Relaxed surfaces of Ta2C (R-3m)

Miller indices refer to the conventional cell with roughly a = 3.1 Å, c = 14.9 Å. A slab's termination, or an adsorbate's site, needn't be the most stable one. Unless it was free, the lattice is the bulk crystal's, which may come from another functional.

A (0001) slab (3 C and 6 Ta atoms), relaxed in r2SCAN+D4:
9
Lattice="3.1018 0 0 -1.5509 2.6863 0 0 0 27.3441" pbc="T T F"
Ta 0 0 7.487
C 0 1.791 8.65
Ta 1.551 0.895 9.912
Ta 0 1.791 12.441
C 1.551 0.895 13.672
Ta 0 0 14.903
Ta 1.551 0.895 17.432
C 0 0 18.694
Ta 0 1.791 19.857

A (10-11) slab (6 C and 12 Ta atoms), relaxed in r2SCAN+D4:
18
Lattice="3.1018 0 0 -1.5509 5.0696 0 0 0 29.4476" pbc="T T F"
Ta 0 2.627 8.15
C 1.551 4.078 8.263
Ta 1.55 0.377 8.89
Ta 1.551 3.471 10.507
C 0 4.933 10.95
Ta 0 1.298 11.369
Ta 0 4.376 13.009
C 0 0.75 13.448
Ta 1.551 2.181 13.917
Ta 0 0.192 15.531
C 1.551 1.623 15.999
Ta 0 3.066 16.439
Ta 1.551 1.074 18.078
C 0 2.509 18.498
Ta 1.551 3.971 18.941
Ta 0.001 1.996 20.557
C 1.551 3.364 21.184
Ta 0 4.815 21.298

A (10-14) slab (7 C and 14 Ta atoms), relaxed in r2SCAN+D4:
21
Lattice="3.1018 0 0 0 6.1423 0 0 0 28.0115" pbc="T T F"
C 1.551 4.631 7.259
Ta 0 6.093 7.517
Ta 0 3.158 7.55
C 0 0.027 9.632
Ta 1.551 1.56 9.646
Ta 1.551 4.625 9.621
Ta 0 0.048 11.787
C 1.551 1.575 11.825
Ta 0 3.11 11.836
Ta 1.551 1.601 13.987
C 0 3.133 14.006
Ta 1.551 4.664 14.024
Ta 0 0.075 16.225
Ta 0 3.156 16.176
C 1.551 4.69 16.187
C 0 0.097 18.38
Ta 1.551 1.641 18.39
Ta 1.551 4.705 18.366
Ta 0 0.172 20.494
Ta 0 3.108 20.461
C 1.551 1.634 20.753

A (10-17) slab (9 C and 18 Ta atoms), relaxed in r2SCAN+D4:
27
Lattice="3.1018 0 0 -1.5509 8.0116 0 0 0 29.0973" pbc="T T F"
Ta -0.001 6.863 7.575
C 1.55 5.398 7.69
Ta -0.001 4.096 8.392
Ta -0.001 1.113 9.117
C -0.001 7.678 9.497
Ta 1.55 6.153 9.952
Ta 1.55 3.187 10.807
C -0.001 1.695 11.194
Ta 1.55 0.235 11.585
Ta 0 5.281 12.471
C 1.55 3.809 12.889
Ta -0.001 2.333 13.279
Ta 1.552 7.381 14.138
C 0 5.91 14.549
Ta 1.55 4.439 14.959
Ta 1.552 1.475 15.818
C 0.001 -0.001 16.208
Ta 0 6.539 16.626
Ta 0.001 3.574 17.512
C 1.552 2.113 17.904
Ta 0.001 0.621 18.29
Ta 1.551 5.667 19.146
C 0.001 4.142 19.6
Ta 1.552 2.696 19.98
Ta 0.001 7.724 20.705
C 1.552 6.422 21.407
Ta 0.001 4.957 21.522
